Relaxed structures from a DFT study of cyclo[CH(O)CHCHCHCHCH] adsorbed on Mo(111)

They can include metastable forms and reference structures, such as a clean host or a free molecule. Learned potentials proposed many of the starting structures, and made any amorphous part.

A slab (C6H6Mo84O), relaxed in rev-vdW-DF2 with the first 42 atoms held:
97
Lattice="11.7814 0 0 -5.8907 10.203 0 0 0 27.5" pbc="T T F"
Mo 9.257 0.486 6
Mo 1.683 1.943 6
Mo 5.891 3.401 6
Mo -1.683 4.859 6
Mo 2.525 6.316 6
Mo 6.732 7.774 6
Mo -0.841 9.231 6
Mo 6.732 0.972 6.909
Mo -0.841 2.429 6.909
Mo 3.366 3.887 6.909
Mo 7.574 5.344 6.909
Mo 0 6.802 6.909
Mo 4.208 8.26 6.909
Mo -3.366 9.717 6.909
Mo 0 0 7.818
Mo 4.208 1.458 7.818
Mo 8.415 2.915 7.818
Mo 0.842 4.373 7.818
Mo 5.049 5.83 7.818
Mo -2.525 7.288 7.818
Mo 1.683 8.745 7.818
Mo 9.257 0.486 8.727
Mo 1.683 1.943 8.727
Mo 5.891 3.401 8.727
Mo -1.683 4.859 8.727
Mo 2.525 6.316 8.727
Mo 6.732 7.774 8.727
Mo -0.841 9.231 8.727
Mo 6.732 0.972 9.636
Mo -0.841 2.429 9.636
Mo 3.366 3.887 9.636
Mo 7.574 5.344 9.636
Mo 0 6.802 9.636
Mo 4.208 8.26 9.636
Mo -3.366 9.717 9.636
Mo 0 0 10.545
Mo 4.208 1.458 10.545
Mo 8.415 2.915 10.545
Mo 0.842 4.373 10.545
Mo 5.049 5.83 10.545
Mo -2.525 7.288 10.545
Mo 1.683 8.745 10.545
Mo 9.253 0.485 11.459
Mo 1.682 1.95 11.464
Mo 5.889 3.41 11.467
Mo -1.68 4.852 11.472
Mo 2.523 6.317 11.474
Mo 6.733 7.768 11.462
Mo -0.841 9.232 11.462
Mo 6.722 0.978 12.367
Mo -0.839 2.425 12.393
Mo 3.368 3.889 12.386
Mo 7.576 5.335 12.395
Mo 0.008 6.797 12.402
Mo 4.215 8.249 12.385
Mo -3.371 9.717 12.373
Mo 4.215 1.461 13.292
Mo 8.412 2.906 13.293
Mo 0.813 4.352 13.318
Mo 5.031 5.864 13.313
Mo -2.515 7.281 13.296
Mo 1.681 8.752 13.297
Mo 5.887 10.186 13.267
Mo 9.273 0.469 14.152
Mo 1.684 1.938 14.232
Mo 6.737 7.767 14.223
Mo -0.839 9.244 14.226
Mo 5.907 3.401 14.271
Mo -1.72 4.825 14.279
Mo 2.515 6.325 14.275
Mo 3.359 3.886 15.011
Mo 7.55 5.382 15.026
Mo 0.005 6.811 15.029
Mo -3.369 9.711 15.003
Mo 6.719 0.969 15.079
Mo -0.858 2.367 15.134
Mo 4.172 8.319 15.175
Mo 4.138 1.484 15.749
Mo -2.509 7.292 15.741
Mo 8.417 2.931 15.771
Mo 0.864 4.4 15.755
Mo 5.046 5.791 15.754
Mo 1.678 8.782 15.803
Mo -5.769 10.198 15.829
O 7.299 0.287 17.033
C 9.458 1.56 17.289
C 3.362 9.149 17.342
C 8.619 0.317 17.645
C 10.911 1.362 17.555
C 4.81 9.071 17.604
C 11.411 0.069 17.948
H 9.111 2.415 17.934
H 2.827 8.358 17.918
H -0.328 2.218 17.968
H 5.213 8.14 18.01
H -5.313 10.202 18.489
H 8.436 0.365 18.74

A slab (C6H6Mo84O), relaxed in rev-vdW-DF2 with the first 42 atoms held:
97
Lattice="11.7814 0 0 -5.8907 10.203 0 0 0 27.5" pbc="T T F"
Mo 9.257 0.486 6
Mo 1.683 1.943 6
Mo 5.891 3.401 6
Mo -1.683 4.859 6
Mo 2.525 6.316 6
Mo 6.732 7.774 6
Mo -0.841 9.231 6
Mo 6.732 0.972 6.909
Mo -0.841 2.429 6.909
Mo 3.366 3.887 6.909
Mo 7.574 5.344 6.909
Mo 0 6.802 6.909
Mo 4.208 8.26 6.909
Mo -3.366 9.717 6.909
Mo 0 0 7.818
Mo 4.208 1.458 7.818
Mo 8.415 2.915 7.818
Mo 0.842 4.373 7.818
Mo 5.049 5.83 7.818
Mo -2.525 7.288 7.818
Mo 1.683 8.745 7.818
Mo 9.257 0.486 8.727
Mo 1.683 1.943 8.727
Mo 5.891 3.401 8.727
Mo -1.683 4.859 8.727
Mo 2.525 6.316 8.727
Mo 6.732 7.774 8.727
Mo -0.841 9.231 8.727
Mo 6.732 0.972 9.636
Mo -0.841 2.429 9.636
Mo 3.366 3.887 9.636
Mo 7.574 5.344 9.636
Mo 0 6.802 9.636
Mo 4.208 8.26 9.636
Mo -3.366 9.717 9.636
Mo 0 0 10.545
Mo 4.208 1.458 10.545
Mo 8.415 2.915 10.545
Mo 0.842 4.373 10.545
Mo 5.049 5.83 10.545
Mo -2.525 7.288 10.545
Mo 1.683 8.745 10.545
Mo 9.258 0.488 11.466
Mo 1.677 1.946 11.467
Mo 5.893 3.397 11.469
Mo -1.683 4.85 11.47
Mo 2.525 6.316 11.465
Mo 6.731 7.777 11.464
Mo -0.838 9.235 11.461
Mo 6.743 0.964 12.39
Mo -0.849 2.423 12.387
Mo 3.365 3.876 12.39
Mo 7.578 5.343 12.394
Mo -0.002 6.798 12.368
Mo 4.207 8.261 12.391
Mo -3.367 9.717 12.383
Mo 4.205 1.46 13.287
Mo 8.386 2.893 13.311
Mo 0.821 4.404 13.306
Mo 5.057 5.828 13.297
Mo -2.511 7.281 13.263
Mo 1.672 8.742 13.278
Mo 5.894 10.195 13.298
Mo -1.715 4.865 14.241
Mo 2.526 6.324 14.226
Mo -0.823 9.208 14.165
Mo 9.218 0.459 14.271
Mo 1.647 1.951 14.256
Mo 5.873 3.375 14.259
Mo 6.756 7.772 14.251
Mo -0.872 2.428 15.008
Mo 3.339 3.896 15.014
Mo 7.582 5.352 15.029
Mo 4.22 8.248 15.017
Mo 6.695 0.941 15.146
Mo -0.006 6.827 15.142
Mo -3.361 9.715 15.052
Mo 11.756 0.015 15.744
Mo 5.075 5.83 15.738
Mo 4.103 1.477 15.761
Mo 8.435 2.933 15.758
Mo 0.847 4.296 15.751
Mo -2.494 7.343 15.843
Mo 1.716 8.697 15.831
O 5.567 0.777 17.005
C 0.539 7.453 17.503
C -0.792 6.842 17.564
C -1.882 9.084 17.627
C 0.684 8.891 17.721
C -0.524 9.785 17.824
H -0.84 5.799 17.888
H 1.347 6.811 17.876
C -1.918 7.679 17.906
H -2.717 9.649 18.056
H -2.783 7.229 18.415
H 1.506 9.174 18.401
H -0.574 10.194 18.855

A slab (C6H6Mo84O), relaxed in rev-vdW-DF2 with the first 42 atoms held:
97
Lattice="11.7814 0 0 -5.8907 10.203 0 0 0 27.5" pbc="T T F"
Mo 9.257 0.486 6
Mo 1.683 1.943 6
Mo 5.891 3.401 6
Mo -1.683 4.859 6
Mo 2.525 6.316 6
Mo 6.732 7.774 6
Mo -0.841 9.231 6
Mo 6.732 0.972 6.909
Mo -0.841 2.429 6.909
Mo 3.366 3.887 6.909
Mo 7.574 5.344 6.909
Mo 0 6.802 6.909
Mo 4.208 8.26 6.909
Mo -3.366 9.717 6.909
Mo 0 0 7.818
Mo 4.208 1.458 7.818
Mo 8.415 2.915 7.818
Mo 0.842 4.373 7.818
Mo 5.049 5.83 7.818
Mo -2.525 7.288 7.818
Mo 1.683 8.745 7.818
Mo 9.257 0.486 8.727
Mo 1.683 1.943 8.727
Mo 5.891 3.401 8.727
Mo -1.683 4.859 8.727
Mo 2.525 6.316 8.727
Mo 6.732 7.774 8.727
Mo -0.841 9.231 8.727
Mo 6.732 0.972 9.636
Mo -0.841 2.429 9.636
Mo 3.366 3.887 9.636
Mo 7.574 5.344 9.636
Mo 0 6.802 9.636
Mo 4.208 8.26 9.636
Mo -3.366 9.717 9.636
Mo 0 0 10.545
Mo 4.208 1.458 10.545
Mo 8.415 2.915 10.545
Mo 0.842 4.373 10.545
Mo 5.049 5.83 10.545
Mo -2.525 7.288 10.545
Mo 1.683 8.745 10.545
Mo 9.248 0.483 11.457
Mo 1.688 1.948 11.463
Mo 5.891 3.404 11.474
Mo -1.678 4.854 11.471
Mo 2.523 6.318 11.469
Mo 6.732 7.766 11.46
Mo -0.846 9.233 11.466
Mo 6.715 0.962 12.395
Mo -0.832 2.433 12.384
Mo 3.371 3.884 12.393
Mo 7.574 5.332 12.397
Mo -0.004 6.8 12.396
Mo 4.21 8.243 12.367
Mo -3.373 9.717 12.389
Mo 5.882 10.185 13.247
Mo 4.219 1.452 13.305
Mo 8.417 2.915 13.296
Mo 0.831 4.364 13.3
Mo 5.032 5.86 13.309
Mo -2.533 7.287 13.298
Mo 1.673 8.741 13.294
Mo 9.285 0.46 14.119
Mo 6.716 7.795 14.223
Mo 1.662 1.926 14.255
Mo 5.914 3.4 14.288
Mo -1.699 4.846 14.28
Mo 2.501 6.332 14.274
Mo -0.852 9.238 14.285
Mo 3.367 3.884 15.014
Mo 7.567 5.371 15.032
Mo -0.03 6.79 15.028
Mo -3.406 9.712 15.032
Mo 6.745 0.958 15.1
Mo -0.816 2.396 15.083
Mo 4.175 8.31 15.129
Mo 4.167 1.462 15.747
Mo 0.874 4.385 15.747
Mo -2.535 7.285 15.748
Mo 8.398 2.924 15.758
Mo 5.042 5.783 15.751
Mo 1.632 8.697 15.777
Mo -5.871 10.188 15.911
O 7.999 1.217 16.92
C 3.317 9.231 17.271
C 10.423 1.252 17.375
H 10.348 2.348 17.544
C 4.707 8.715 17.472
C 9.087 0.528 17.599
H 4.784 7.631 17.667
H 2.613 8.621 17.901
C -0.21 0.687 18.054
C 5.76 9.48 18.093
H 0.572 1.318 18.479
H 6.603 8.963 18.55
H 8.829 0.618 18.676

A slab (C6H6Mo84O), relaxed in rev-vdW-DF2 with the first 42 atoms held:
97
Lattice="11.7814 0 0 -5.8907 10.203 0 0 0 27.5" pbc="T T F"
Mo 9.257 0.486 6
Mo 1.683 1.943 6
Mo 5.891 3.401 6
Mo -1.683 4.859 6
Mo 2.525 6.316 6
Mo 6.732 7.774 6
Mo -0.841 9.231 6
Mo 6.732 0.972 6.909
Mo -0.841 2.429 6.909
Mo 3.366 3.887 6.909
Mo 7.574 5.344 6.909
Mo 0 6.802 6.909
Mo 4.208 8.26 6.909
Mo -3.366 9.717 6.909
Mo 0 0 7.818
Mo 4.208 1.458 7.818
Mo 8.415 2.915 7.818
Mo 0.842 4.373 7.818
Mo 5.049 5.83 7.818
Mo -2.525 7.288 7.818
Mo 1.683 8.745 7.818
Mo 9.257 0.486 8.727
Mo 1.683 1.943 8.727
Mo 5.891 3.401 8.727
Mo -1.683 4.859 8.727
Mo 2.525 6.316 8.727
Mo 6.732 7.774 8.727
Mo -0.841 9.231 8.727
Mo 6.732 0.972 9.636
Mo -0.841 2.429 9.636
Mo 3.366 3.887 9.636
Mo 7.574 5.344 9.636
Mo 0 6.802 9.636
Mo 4.208 8.26 9.636
Mo -3.366 9.717 9.636
Mo 0 0 10.545
Mo 4.208 1.458 10.545
Mo 8.415 2.915 10.545
Mo 0.842 4.373 10.545
Mo 5.049 5.83 10.545
Mo -2.525 7.288 10.545
Mo 1.683 8.745 10.545
Mo 9.26 0.477 11.463
Mo 1.681 1.942 11.468
Mo 5.887 3.407 11.467
Mo -1.684 4.857 11.453
Mo 2.527 6.315 11.466
Mo 6.724 7.774 11.47
Mo -0.838 9.236 11.466
Mo 6.733 0.974 12.392
Mo -0.847 2.425 12.368
Mo 3.358 3.886 12.402
Mo 7.568 5.339 12.391
Mo -0.001 6.794 12.381
Mo 4.212 8.251 12.39
Mo -3.37 9.711 12.402
Mo 8.424 2.902 13.248
Mo -2.541 7.29 13.241
Mo -0.013 0.024 13.31
Mo 4.204 1.46 13.3
Mo 0.826 4.355 13.278
Mo 5.06 5.824 13.307
Mo 1.668 8.738 13.291
Mo 9.238 0.481 14.224
Mo -1.704 4.852 14.183
Mo 1.671 1.971 14.256
Mo 5.904 3.399 14.258
Mo 2.521 6.291 14.257
Mo 6.758 7.769 14.282
Mo -0.869 9.22 14.261
Mo 6.746 0.976 15.015
Mo 3.355 3.882 15.033
Mo -0.024 6.789 15.01
Mo 4.196 8.254 15.007
Mo -3.383 9.732 15.027
Mo -0.865 2.467 15.124
Mo 7.602 5.319 15.081
Mo 4.216 1.461 15.739
Mo 5.011 5.84 15.748
Mo 1.684 8.735 15.731
Mo 5.885 10.136 15.75
Mo 8.421 2.895 15.844
Mo 0.728 4.446 15.84
Mo -2.503 7.273 15.828
C 10.18 2.348 17.547
C -0.411 3.203 17.498
O -2.124 6.538 17.537
C -0.514 4.65 17.675
H 10.337 1.294 17.807
H 0.503 2.706 17.85
C 8.699 4.318 17.775
C 8.917 2.915 17.96
C -1.882 5.233 18.035
H 7.779 4.716 18.215
H 0.287 5.07 18.312
H 8.162 2.26 18.409
H -1.862 5.358 19.142

A slab (C6H6Mo84O), relaxed in rev-vdW-DF2 with the first 42 atoms held:
97
Lattice="11.7814 0 0 -5.8907 10.203 0 0 0 27.5" pbc="T T F"
Mo 9.257 0.486 6
Mo 1.683 1.943 6
Mo 5.891 3.401 6
Mo -1.683 4.859 6
Mo 2.525 6.316 6
Mo 6.732 7.774 6
Mo -0.841 9.231 6
Mo 6.732 0.972 6.909
Mo -0.841 2.429 6.909
Mo 3.366 3.887 6.909
Mo 7.574 5.344 6.909
Mo 0 6.802 6.909
Mo 4.208 8.26 6.909
Mo -3.366 9.717 6.909
Mo 0 0 7.818
Mo 4.208 1.458 7.818
Mo 8.415 2.915 7.818
Mo 0.842 4.373 7.818
Mo 5.049 5.83 7.818
Mo -2.525 7.288 7.818
Mo 1.683 8.745 7.818
Mo 9.257 0.486 8.727
Mo 1.683 1.943 8.727
Mo 5.891 3.401 8.727
Mo -1.683 4.859 8.727
Mo 2.525 6.316 8.727
Mo 6.732 7.774 8.727
Mo -0.841 9.231 8.727
Mo 6.732 0.972 9.636
Mo -0.841 2.429 9.636
Mo 3.366 3.887 9.636
Mo 7.574 5.344 9.636
Mo 0 6.802 9.636
Mo 4.208 8.26 9.636
Mo -3.366 9.717 9.636
Mo 0 0 10.545
Mo 4.208 1.458 10.545
Mo 8.415 2.915 10.545
Mo 0.842 4.373 10.545
Mo 5.049 5.83 10.545
Mo -2.525 7.288 10.545
Mo 1.683 8.745 10.545
Mo 9.258 0.486 11.463
Mo 1.686 1.945 11.47
Mo 5.884 3.403 11.469
Mo -1.688 4.86 11.467
Mo 2.525 6.313 11.46
Mo 6.735 7.777 11.46
Mo -0.845 9.233 11.469
Mo 6.727 0.959 12.398
Mo -0.845 2.421 12.386
Mo 3.364 3.885 12.407
Mo 7.568 5.339 12.393
Mo -0.001 6.795 12.388
Mo 4.199 8.267 12.363
Mo -3.365 9.718 12.382
Mo 4.195 1.482 13.314
Mo 8.402 2.909 13.296
Mo 0.829 4.368 13.274
Mo 5.038 5.842 13.288
Mo -2.506 7.277 13.307
Mo 1.69 8.736 13.278
Mo 5.875 10.194 13.301
Mo 2.514 6.322 14.184
Mo 6.729 7.771 14.206
Mo 9.229 0.449 14.251
Mo 1.663 1.96 14.266
Mo 5.87 3.403 14.258
Mo -1.686 4.853 14.258
Mo -0.84 9.23 14.262
Mo 6.721 0.963 15.028
Mo -0.88 2.392 15.011
Mo 7.556 5.35 15.013
Mo -3.372 9.712 15.003
Mo 3.364 3.941 15.134
Mo 0.02 6.805 15.113
Mo 4.209 8.259 15.09
Mo 8.398 2.904 15.737
Mo 0.046 0.034 15.763
Mo 4.2 1.426 15.755
Mo 0.76 4.302 15.765
Mo 5.036 5.85 15.801
Mo -2.586 7.3 15.752
Mo 1.663 8.693 15.821
O 4.683 7.483 17.056
C 3.485 5.43 17.494
C 2.137 4.859 17.618
C 0.974 5.676 17.641
C 1.041 7.125 17.606
C 2.341 7.769 17.688
C 3.589 6.937 17.853
H 0.181 7.639 18.047
H 2.045 3.86 18.064
H 4.212 4.846 18.09
H 0.052 5.242 18.054
H 2.358 8.69 18.3
H 3.933 7.011 18.907
